Relaxed surfaces of BaLiAl3N4 (P-1)

Miller indices refer to the conventional cell with roughly a = 5.9 Å, b = 7.6 Å, c = 10.1 Å, alpha = 83.4°, beta = 76.7°, gamma = 79.4°. A slab's termination, or an adsorbate's site, needn't be the most stable one. Unless it was free, the lattice is the bulk crystal's, which may come from another functional.

A (100) slab (24 Al, 8 Ba, 8 Li and 32 N atoms), relaxed in r2SCAN+rVV10:
72
Lattice="7.5933 0 0 1.241 10.0236 0 0 0 27.1622" pbc="T T F"
Ba 8.062 8.588 7.89
Ba 3.22 3.504 8.163
N 4.069 1.022 8.856
N 8.092 6.128 8.859
N 2.915 8.699 9.015
N 5.981 3.504 9.126
Al 4.623 9.344 9.133
Al 5.707 1.695 9.289
Li 2.367 6.734 9.309
Al 7.573 4.458 9.383
N 5.831 8.127 9.834
N 7.026 0.687 9.986
N 3.65 5.492 10.085
N 1.299 3.399 10.2
Al 7.279 6.948 10.327
Al 5.126 4.384 10.539
Al 2.002 9.373 10.471
Li 3.169 1.617 10.642
Al 4.639 6.961 10.742
Li 6.844 9.523 10.948
Al 0.438 1.929 11.018
Al 2.557 4.425 11.152
N 6.226 5.699 11.278
N 8.527 8.002 11.363
N 1.726 0.556 11.585
N 4.109 3.189 11.585
Li 7.541 4.512 12.306
N 3.882 7.709 12.347
Al 5.245 2.043 12.573
N 7.083 2.515 12.594
Al 2.099 7.067 12.556
Al 4.175 9.572 12.626
N 4.716 0.207 12.651
N 1.891 5.188 12.73
Ba 6.519 7.468 13.405
Ba 2.274 2.528 13.612
Ba 8.732 9.984 13.55
Ba 4.487 5.045 13.757
N 1.521 7.324 14.433
N 5.049 2.282 14.511
Al 6.831 2.941 14.536
Al 4.52 0.446 14.589
Al 1.314 5.445 14.607
N 3.923 9.998 14.568
N 7.124 4.804 14.815
Li 3.465 8 14.856
N 0.446 1.932 15.578
N 6.897 9.323 15.577
N 2.479 4.511 15.799
N 4.78 6.814 15.884
Al 8.449 8.088 16.01
Al 1.733 0.56 16.144
Li 4.162 2.99 16.214
Al 6.367 5.552 16.421
Li 6.596 0.872 16.52
Al 5.88 8.128 16.623
Al 1.411 3.14 16.692
Al 3.727 5.564 16.835
N 2.114 9.114 16.962
N 7.356 7.02 17.077
N 2.739 1.801 17.176
N 5.175 4.386 17.328
Al 3.433 8.055 17.779
Al 4.058 0.794 17.873
Li 1.046 5.778 17.854
Al 6.383 3.168 18.03
N 5.025 9.008 18.036
N 0.498 3.814 18.147
N 5.696 1.467 18.306
N 2.914 6.384 18.303
Ba 7.786 9.009 18.999
Ba 2.944 3.925 19.272

A (100) slab (24 Al, 8 Ba, 8 Li and 32 N atoms), relaxed in r2SCAN+rVV10 with the first 25 atoms held:
72
Lattice="7.5933 0 0 1.241 10.0236 0 0 0 27.0082" pbc="T T F"
N 6.201 5.736 11.384
N 1.684 0.519 11.546
N 4.144 3.204 11.591
Li 7.555 4.527 12.3
N 3.86 7.723 12.413
N 4.699 0.216 12.648
Al 5.25 2.036 12.563
N 7.089 2.512 12.605
Al 2.098 7.057 12.571
Al 4.159 9.582 12.612
N 1.912 5.18 12.706
Ba 6.51 7.502 13.435
Ba 2.274 2.535 13.589
Ba 8.732 9.977 13.573
Ba 4.496 5.01 13.727
N 5.066 2.273 14.514
Al 6.847 2.93 14.55
N 1.5 7.333 14.456
Al 4.515 0.453 14.599
Al 1.315 5.456 14.591
N 3.917 10.001 14.557
N 7.146 4.79 14.749
Li 3.451 7.986 14.862
N 0.487 1.97 15.616
N 6.862 9.309 15.571
Ba 5.116 5.882 7.832
Ba 8.054 8.596 7.771
Ba 1.754 1.679 8.014
N 7.895 6.127 8.794
N 2.88 8.894 8.843
N 4.051 0.947 8.958
N 6.032 3.6 9.089
Al 5.638 1.794 9.231
Al 4.635 9.285 9.192
Al 7.672 4.423 9.382
Li 2.211 6.768 9.49
N 7.061 0.788 9.828
N 5.755 7.996 9.781
N 3.694 5.554 10.069
N 1.32 3.35 10.19
Al 7.252 6.931 10.357
Al 1.964 9.398 10.414
Al 5.148 4.365 10.574
Li 3.251 1.625 10.737
Al 4.652 6.92 10.93
Li 6.801 9.588 10.897
Al 0.407 1.934 11.081
Al 2.602 4.399 11.106
N 0.987 7.964 11.218
N 2.508 4.509 15.711
N 4.51 7.035 16.021
Al 8.437 8.085 16.048
Al 1.735 0.596 16.14
Li 4.112 3.008 16.23
Li 6.672 0.818 16.574
Al 6.773 5.221 16.649
Al 1.499 3.177 16.749
Al 5.889 8.077 16.669
Al 3.71 5.531 16.879
N 2.081 9.167 16.902
N 2.759 1.794 17.119
N 7.372 6.966 17.065
N 5.149 4.407 17.189
Al 3.511 8.086 17.547
N 7.793 4 17.754
Al 4.04 0.827 17.936
Al 6.199 3.137 18.011
N 5.057 9.037 18.048
N 2.789 6.525 18.206
N 5.731 1.409 18.274
Li 1.098 5.665 18.277
Ba 7.821 9.055 19.068

A (01-1) slab (24 Al, 8 Ba, 8 Li and 32 N atoms), relaxed in r2SCAN+rVV10:
72
Lattice="5.9089 0 0 2.1744 12.8285 0 0 0 27.1174" pbc="T T F"
Ba 2.362 11.39 7.809
Ba 3.668 7.291 7.97
N 7.304 8.882 8.813
N 6.181 12.343 8.831
N 1.913 5.77 8.869
Al 1.497 4.001 9.118
N 2.682 2.634 9.178
Li 5.773 10.352 9.28
Al 2.767 0.803 9.375
Al 6.813 7.2 9.38
N 1.087 0.114 9.888
N 5.797 3.65 9.894
N 5.171 6.815 10.115
N 4.099 9.816 10.173
Al 4.098 2.98 10.328
Al 7.269 12.654 10.324
Al 2.239 9.378 10.398
Li 0.855 2.055 10.71
Li 2.87 5.938 10.652
Al 5.447 5.128 10.94
Al 3.686 11.478 10.964
Al 4.519 8.252 11.094
N 4.18 1.23 11.196
N 7.702 11.019 11.256
N 2.558 7.818 11.458
N 3.719 4.406 11.597
Li 6.015 10.482 12.273
N 6.674 5.388 12.397
Al 2.857 0.893 12.486
Al 2.134 4.07 12.612
Al 7.051 7.239 12.591
N 4.531 11.905 12.585
N 1.587 2.257 12.711
N 5.541 8.425 12.663
Ba 5.756 0.014 13.517
Ba 3.063 9.706 13.5
Ba 5.119 3.168 13.601
Ba 4.077 6.306 13.617
N 3.378 0.925 14.406
N 2.608 4.106 14.533
N 1.599 7.586 14.454
Al 5.998 8.772 14.526
Al 5.006 11.941 14.505
Al 2.108 2.29 14.631
N 6.375 10.623 14.72
Li 1.125 5.529 14.844
N 3.42 11.605 15.52
N 4.582 8.193 15.659
N 0.785 1.953 15.921
N 5.347 4.992 15.861
Al 2.62 7.759 16.024
Al 3.453 4.534 16.153
Al 7.601 10.883 16.177
Li 4.11 1.128 16.408
Li 4.269 10.073 16.466
Al 4.9 6.633 16.72
Al 0.867 0.202 16.789
Al 5.78 3.358 16.794
N 3.041 6.195 16.944
N 1.968 9.196 17.003
N 3.878 3.069 17.23
N 7.251 12.362 17.224
Al 2.198 2.379 17.742
Al 6.235 8.811 17.737
Li 1.367 5.659 17.837
N 2.283 0.549 17.939
Al 5.643 12.01 18
N 5.226 10.241 18.249
N 0.958 3.668 18.287
N 5.744 7.129 18.305
Ba 3.471 8.721 19.147
Ba 4.777 4.621 19.308

A (2-11) slab (60 Al, 20 Ba, 20 Li and 80 N atoms), relaxed in r2SCAN+rVV10:
180
Lattice="12.8292 0 0 -1.7373 13.2476 0 0 0 27.467" pbc="T T F"
Li 1.599 3.62 8.007
Al 0.462 10.163 8.076
Al 1.882 0.123 8.244
Li 10.238 6.112 8.21
Al 0.995 7.037 8.206
Al 9.73 9.904 8.345
Ba 7.126 2.578 8.369
N 1.48 8.733 8.371
Ba 6.325 9.321 8.383
N -1.286 9.876 8.431
N 8.661 11.362 8.391
Al 9.391 13.038 8.444
N 0.077 0.124 8.532
Ba 7.004 5.989 8.476
Li 3.375 8.905 8.521
Al 10.605 3.072 8.605
N 9.344 4.374 8.599
N -0.738 6.605 8.585
N 1.098 11.847 8.554
Ba 6.037 12.63 8.585
N 5.219 0.685 8.75
N 10.071 1.291 8.708
N 4.679 7.219 8.667
N -0.432 3.367 8.823
N 4.729 3.924 8.774
N 1.846 5.508 8.834
N 9.377 8.139 8.804
N 4.244 10.801 8.819
N 2.25 1.807 8.906
Al 3.782 5.595 8.993
Al 2.963 12.165 9.073
Al 4.13 2.135 9.158
Al 11.35 8.161 9.253
Al 0.312 1.78 9.418
Al -0.125 5.084 9.436
Li -1.366 11.581 9.472
Al 9.044 4.535 10.441
Al 9.629 1.288 10.55
Li 8.384 11.202 10.495
Al 5.273 4.085 10.64
Al 4.952 7.426 10.56
Al 8.744 7.862 10.552
N 7.147 4.146 10.741
Al 4.419 10.621 10.708
Li 5.741 0.688 10.814
N 6.816 7.799 10.751
N 7.77 0.929 10.904
N 4.288 5.671 10.976
N 11.665 8.277 11.134
Ba 1.081 10.082 11.055
N 6.263 10.979 11.14
N 3.141 11.967 11.122
N 4.519 2.418 11.16
Ba 2.148 3.742 11.162
Ba 2.597 0.256 11.288
N 0.113 1.577 11.275
N -0.29 5.174 11.338
N 9.433 6.205 11.278
Ba 1.827 7 11.288
N 3.978 8.879 11.313
N 9.647 2.982 11.359
Li 11.691 3.251 11.41
N -1.432 11.522 11.42
N 8.561 13.044 11.461
N 8.915 9.463 11.581
Al 7.692 2.622 11.742
Al 11.276 6.529 11.721
Al 10.438 13.141 11.69
Li 7.147 5.97 11.85
Al 10.759 9.777 11.823
Al 6.973 9.37 11.853
Al 6.596 12.664 11.892
Al 4.312 2.194 13.028
Li 4.164 5.585 12.999
Al 2.932 12.096 12.987
Al 3.56 8.919 13.119
Al 0.524 1.787 13.194
Al 0.011 5.002 13.295
Al -0.847 11.66 13.28
N 2.361 2.122 13.402
N 1.017 11.743 13.383
N 1.622 8.555 13.484
N 12.741 0.025 13.581
N 7.333 2.639 13.59
Ba 9.497 4.51 13.643
Li -0.39 8.293 13.563
N 1.834 5.332 13.715
N 11.588 6.366 13.69
N 6.72 9.159 13.722
N 11.233 9.986 13.745
Ba 8.772 11.317 13.697
N 5.027 0.565 13.752
Ba 10.193 1.387 13.824
Ba 9.18 7.828 13.77
N 6.365 12.778 13.777
N 12.357 3.258 13.877
N 6.949 5.872 13.886
Li 5.513 10.851 13.904
N 3.502 10.59 13.983
N 4.499 3.775 14.065
N 4.106 7.401 14.084
Al 6.85 0.895 14.172
Al 5.97 7.484 14.187
Al 6.336 4.11 14.273
Al 1.563 10.225 14.348
Al 2.549 3.703 14.439
Li 2.697 0.312 14.468
Al 2.191 7.048 14.48
Al 11.356 6.48 15.575
Al 7.194 9.368 15.644
Al 10.98 9.775 15.614
Li 10.806 13.175 15.617
Al 11.997 3.275 15.725
Al 6.677 12.616 15.746
Al 7.514 6.004 15.777
N 9.037 9.681 15.886
N 9.391 6.101 16.006
N 6.556 7.622 16.047
N 7.151 0.723 16.129
Li 7.998 2.646 16.057
N 10.043 2.915 16.108
N 6.748 4.32 16.192
Ba 4.264 5.64 16.179
N 1.145 10.265 16.154
Ba 3.297 12.144 16.179
N 8.52 12.939 16.189
Ba 4.713 2.155 16.305
N 2.342 3.479 16.307
N 1.982 7.177 16.345
N 11.689 8.165 16.327
N 6.287 10.867 16.333
Ba 4.042 9.062 16.412
N 2.572 0.226 16.491
N 11.92 4.968 16.563
N 12.543 1.751 16.726
Li 1.12 5.209 16.653
N 11.136 11.345 16.716
Al 1.587 1.812 16.827
Al 0.704 8.524 16.759
Al 10.06 4.609 16.917
Al 9.208 11.282 16.915
Al 0.172 11.719 16.907
Al 10.645 1.362 17.026
Li 9.569 7.942 16.972
Al 6.985 0.812 18.031
Al 6.549 4.116 18.049
Li 6.49 7.563 17.995
Al 6.602 10.983 18.214
Al 2.731 3.762 18.309
Al 2.161 6.979 18.394
Al 3.078 0.302 18.474
N 5.014 0.389 18.633
N 7.292 2.53 18.644
N 4.611 4.09 18.561
N 0.879 8.343 18.648
N 2.131 1.972 18.693
N 1.642 5.212 18.717
N 8.576 11.005 18.663
N 9.619 4.606 18.759
N 0.445 11.925 18.8
N 10.346 1.523 18.868
Al 9.084 2.825 18.862
N 6.783 5.772 18.936
Ba 11.915 6.515 18.882
N 4.026 7.298 18.913
Li 1.748 10.239 18.946
N 5.861 12.539 18.882
Al 8.561 6.106 19.023
N 6.41 9.269 19.036
Ba 10.948 13.155 18.991
Ba -0.265 3.319 19.098
N 9.291 7.783 19.076
Al 8.223 9.241 19.122
Ba -1.202 9.824 19.084
N 3.643 10.411 19.096
Al 4.979 5.774 19.223
Al 4.128 12.107 19.261
Li 7.714 13.033 19.257
Al 4.661 8.982 19.391
Li 5.262 2.277 19.46

A (12-2) slab (60 Al, 20 Ba, 20 Li and 80 N atoms), relaxed in r2SCAN+rVV10:
180
Lattice="12.8194 0 0 1.7901 13.2406 0 0 0 27.489" pbc="T T F"
Li 7.776 4.046 7.99
Al 8.266 10.616 8.148
Ba 14.086 11.685 8.132
Al 7.136 0.714 8.229
Al 8.025 7.484 8.238
Li 3.451 1.269 8.367
N 3.31 6.346 8.422
N 6.23 7.501 8.44
Al 4.444 7.766 8.368
Ba 1.225 8.197 8.408
N 9.042 8.981 8.414
Ba 0.239 1.723 8.459
Al 3.906 4.602 8.488
Ba 13.385 4.945 8.621
N 12.072 10.082 8.637
N 6.544 10.991 8.612
N 9.09 12.181 8.633
N 3.854 12.772 8.562
N 2.729 3.222 8.68
N 5.711 4.304 8.659
N 3.814 9.471 8.703
Li 11.142 11.97 8.655
N 10.686 0.414 8.751
N 5.405 1.033 8.772
N 10.838 3.681 8.788
N 11.454 6.869 8.799
Al 4.698 11.144 8.754
N 7.971 2.198 8.862
Al 10.89 8.668 8.909
N 8.406 5.841 8.952
Al 9.903 2.1 9.122
Al 10.287 5.41 9.162
Al 5.971 2.667 9.438
Al 6.392 5.861 9.354
Al 7.163 12.554 9.415
Li 6.334 9.201 9.493
Al 3.638 12.969 10.396
Al 2.513 3.043 10.505
Li 3.101 6.364 10.508
Al 3.314 9.671 10.539
Al 12.419 10.142 10.515
Al 10.991 0.185 10.623
Al 11.864 6.926 10.72
Li 11.46 3.566 10.829
N 1.436 9.74 10.764
N 0.038 0.129 10.893
N 11.242 8.689 10.937
N 13.71 6.605 11.026
N 4.289 11.241 10.982
N 10.176 1.842 11.136
N 0.659 3.366 11.054
Ba 9.305 10.495 11.122
Ba 7.791 0.603 11.224
Ba 8.352 4.016 11.174
N 10.707 5.527 11.198
N 6.002 6.015 11.21
Li 4.552 1.099 11.338
N 2.541 1.289 11.285
N 5.838 2.774 11.318
N 11.938 11.824 11.289
N 7.158 12.4 11.267
Ba 8.652 7.322 11.408
N 6.602 9.162 11.448
N 3.179 4.542 11.512
N 3.584 8.125 11.602
Al 6.034 10.932 11.611
Al 0.675 1.635 11.834
Al 5.059 4.456 11.768
Al 5.445 7.72 11.837
Al 1.586 8.181 11.829
Al 1.244 4.952 11.902
Li 14.333 11.537 11.861
Al 9.982 1.998 12.986
Li 11.313 8.662 12.989
Al 10.549 5.35 13.067
Al 11.435 12.001 13.091
Al 6.212 2.514 13.225
Al 7.592 12.46 13.177
N 9.453 12.07 13.348
N 8.078 2.409 13.436
Al 7.041 9.223 13.373
Li 6.686 5.858 13.55
Ba 4.401 12.851 13.533
N 6.43 11.002 13.563
N 0.524 1.488 13.716
Ba 2.977 2.902 13.691
N 5.423 4.181 13.71
N 8.682 5.661 13.657
N 13.927 8.33 13.654
N 8.868 8.929 13.66
N 10.374 0.336 13.829
N 5.316 0.934 13.835
N 10.56 3.603 13.832
N 1 5.084 13.779
Ba 3.446 6.362 13.798
N 5.898 7.776 13.773
Li 12.556 3.407 13.939
N 1.783 11.503 13.926
Ba 3.812 9.654 13.956
Al 12.202 0.042 14.116
N 11.164 6.855 14.054
N 11.579 10.435 14.141
Al 13.031 6.751 14.264
Al 13.44 10.044 14.312
Al 8.694 3.914 14.423
Al 9.598 10.504 14.398
Li 7.929 0.602 14.5
Al 9.26 7.266 14.503
Al 5.178 4.312 15.587
Li 6.699 10.968 15.628
Al 4.837 1.083 15.66
Al 0.978 1.545 15.652
Al 1.364 4.808 15.721
Al 5.748 7.629 15.655
N 2.838 1.139 15.887
Al 2.179 11.573 15.878
N 12.641 0.102 16.041
N 3.243 4.722 15.977
Ba 10.59 1.943 16.081
N 13.404 6.49 16.171
N 3.882 7.975 16.204
Li 1.87 8.166 16.151
N 13.875 10.104 16.222
N 9.095 10.681 16.2
N 13.24 3.249 16.279
N 8.535 3.738 16.291
Ba 10.89 5.249 16.315
Ba 11.451 8.661 16.265
N 5.764 5.898 16.435
N 9.066 7.423 16.353
Ba 11.727 12.01 16.368
N 5.532 2.659 16.463
N 3.924 11.264 16.507
N 8 0.576 16.552
N 6.384 9.135 16.596
Li 7.783 5.699 16.66
N 6.776 12.765 16.725
Al 7.378 2.339 16.769
Al 8.251 9.08 16.866
Li 3.321 2.901 16.981
Al 3.91 6.221 16.984
Al 8.613 12.363 16.974
Al 4.899 12.834 16.95
Al 4.574 9.536 17.093
Li 0.089 0.064 17.996
Al 12.85 3.403 18.135
Al 13.271 6.597 18.051
Al 13.87 9.951 18.074
Al 8.955 3.854 18.327
Al 9.339 7.165 18.367
N 10.836 3.424 18.537
Al 8.352 0.597 18.58
N 11.271 7.067 18.627
N 7.789 2.396 18.69
N 8.404 5.584 18.701
N 13.837 8.231 18.717
N 8.556 8.851 18.738
Al 3.515 11.36 18.735
N 0.712 4.96 18.83
N 3.694 6.043 18.809
Li 9.89 10.535 18.834
N 4.399 13.034 18.786
Ba 5.857 4.319 18.868
N 4.359 9.733 18.927
N 11.942 10.324 18.856
N 1.669 11.514 18.877
N 8.96 12.423 18.852
N 13.012 1.763 19.049
Al 2.517 4.662 19.001
Ba 6.184 7.542 19.03
N 10.2 0.283 19.075
Ba 5.198 1.067 19.081
Al 1.979 1.499 19.121
N 3.113 2.918 19.067
Li 2.971 7.995 19.122
Al 11.217 1.78 19.251
Al 12.106 8.55 19.26
Al 12.766 11.889 19.341
Ba 6.946 10.82 19.357
Li 11.466 5.219 19.499
